Relaxed structures from a DFT study of the aqueous cleavage of the Si-N bond of Si(NH2)3-N(CH3)SiH3 (a cluster model of SiCN) by F⁻; 3 further explicit waters

They can include metastable forms and fragments. Learned potentials proposed many of the starting structures.

The reactants' complex (1 C, 1 F, 18 H, 4 N, 3 O and 2 Si atoms, charge -1, singlet), relaxed in B3LYP-D4 in a continuum of water:
29
pbc="F F F"
C -2.177 -0.9 -2.082
N -1.125 0.118 -1.868
Si -1.161 1.434 -2.987
Si -0.157 -0.067 -0.441
N -1.187 -0.016 0.944
N 0.697 -1.575 -0.363
N 1.045 1.169 -0.332
F 1.959 -0.162 3.625
O 1.02 -2.308 2.427
O 0.015 1.524 3.109
O 3.238 0.5 1.429
H -3.166 -0.554 -1.733
H -2.265 -1.161 -3.151
H -1.944 -1.832 -1.544
H -2.439 2.197 -2.899
H -0.036 2.362 -2.736
H -1.075 0.92 -4.382
H -2.138 0.329 0.822
H -1.191 -0.823 1.566
H 0.2 -2.405 -0.688
H 1.63 -1.579 -0.776
H 0.742 2.052 0.079
H 1.584 1.375 -1.173
H 1.369 -1.503 2.892
H 0.947 -2.043 1.479
H -0.421 1.087 2.342
H 0.757 0.901 3.339
H 2.791 0.249 2.28
H 2.488 0.711 0.823

The products' complex (1 C, 1 F, 18 H, 4 N, 3 O and 2 Si atoms, charge -1, singlet), relaxed in B3LYP-D4 in a continuum of water:
29
pbc="F F F"
C 2.64 -0.409 -1.357
N 1.811 0.789 -1.199
Si 2.271 2.304 -1.882
Si -1.894 -0.178 0.177
N -1.022 -0.278 -1.349
N -3.167 -1.329 0.511
N -0.55 -1.736 0.816
F -3.021 0.955 -0.499
O -1.515 -0.197 3.751
O 1.297 1.042 1.612
O -1.302 0.759 1.355
H 3.69 -0.185 -1.109
H 2.3 -1.2 -0.669
H 2.619 -0.823 -2.383
H 3.569 2.732 -1.296
H 2.453 2.295 -3.365
H 1.211 3.286 -1.55
H -0.611 -1.17 -1.615
H -1.515 0.105 -2.153
H -0.691 -1.928 1.81
H 0.295 0.925 1.527
H 0.415 -1.412 0.721
H -0.621 -2.629 0.321
H -1.459 0.17 2.797
H -2.448 -0.424 3.874
H -4.117 -0.966 0.561
H 1.594 1.006 0.672
H 0.805 0.555 -1.284
H -3.038 -2.058 1.208

An intermediate (1 C, 1 F, 18 H, 4 N, 3 O and 2 Si atoms, charge -1, singlet), relaxed in B3LYP-D4 in a continuum of water:
29
pbc="F F F"
C -1.576 -2.399 -0.855
N -1.164 -1.666 0.346
Si -1.649 -2.241 1.901
Si -0.181 -0.192 0.266
N 1.56 -0.315 0.572
N 0.09 -0.088 -1.549
N -1.005 1.38 0.278
F -0.353 -0.162 2.084
O 2.648 2.137 1.378
O 1.691 1.931 -2.343
O 0.748 3.491 -0.22
H -2.2 -3.266 -0.589
H -0.716 -2.787 -1.428
H -2.172 -1.773 -1.542
H -2.596 -1.385 2.669
H -2.42 -3.499 1.636
H -0.56 -2.666 2.825
H 1.818 -0.843 1.404
H 2.275 1.254 1.092
H 2.137 -0.626 -0.208
H 1.098 1.151 -2.028
H -1.588 1.557 1.094
H -1.548 1.594 -0.558
H 2.067 2.768 0.901
H 1.148 3.101 -1.031
H -0.771 0.041 -2.084
H 2.595 1.661 -2.124
H 0.103 2.771 0.049
H 0.52 -0.929 -1.938

An intermediate (1 C, 1 F, 18 H, 4 N, 3 O and 2 Si atoms, charge -1, singlet), relaxed in B3LYP-D4 in a continuum of water:
29
pbc="F F F"
C -0.961 -0.542 -1.411
N -0.35 0.327 -0.366
Si -0.569 2.048 -0.817
Si -0.833 -0.083 1.614
N 0.627 0.756 2.035
N -0.728 -1.812 1.303
N -2.321 0.784 1.363
F -1.205 -0.327 3.288
O 2.37 -0.143 -0.703
O 2.171 0.081 -3.274
O 2.014 -2.354 0.719
H -2.043 -0.642 -1.25
H -0.799 -0.134 -2.422
H -0.498 -1.538 -1.387
H 0.288 2.289 -2.006
H -1.979 2.249 -1.213
H -0.173 2.959 0.27
H 0.94 0.681 2.999
H 1.424 0.772 1.406
H -1.123 -2.178 0.44
H -1.082 -2.38 2.071
H -2.796 0.773 0.465
H -3.009 0.741 2.111
H 0.695 0.157 -0.43
H 2.947 0.529 -0.312
H 2.26 0.02 -2.256
H 1.448 0.708 -3.417
H 1.069 -2.221 0.987
H 2.215 -1.52 0.194

A reactant or product on its own (1 C, 12 H, 4 N and 2 Si atoms, singlet), relaxed in B3LYP-D4 in a continuum of water:
19
pbc="F F F"
C -0.21 1.441 1.436
N 0.425 0.47 0.526
Si 2.109 0.106 0.694
Si -0.575 -0.414 -0.587
N -1.795 0.689 -1.086
N -1.453 -1.783 -0.027
N 0.568 -1.081 -1.69
H -1.119 1.023 1.902
H -0.501 2.368 0.912
H 0.473 1.723 2.251
H 2.621 0.899 1.843
H 2.921 0.471 -0.499
H 2.379 -1.33 0.976
H -2.539 0.374 -1.705
H -1.559 1.66 -1.277
H -0.954 -2.622 0.259
H -2.28 -1.647 0.549
H 1.196 -0.473 -2.211
H 0.293 -1.875 -2.266

A reactant or product on its own (1 C, 7 H, 1 N and 1 Si atoms, singlet), relaxed in B3LYP-D4 in a continuum of water:
10
pbc="F F F"
C 0.584 -1.28 0.041
N 0.309 0.013 -0.585
Si -0.733 1.19 0.113
H 1.333 -1.226 0.854
H -0.343 -1.691 0.473
H 0.946 -2.005 -0.706
H 1.097 0.365 -1.126
H -0.29 1.731 1.434
H -0.834 2.326 -0.836
H -2.069 0.577 0.337
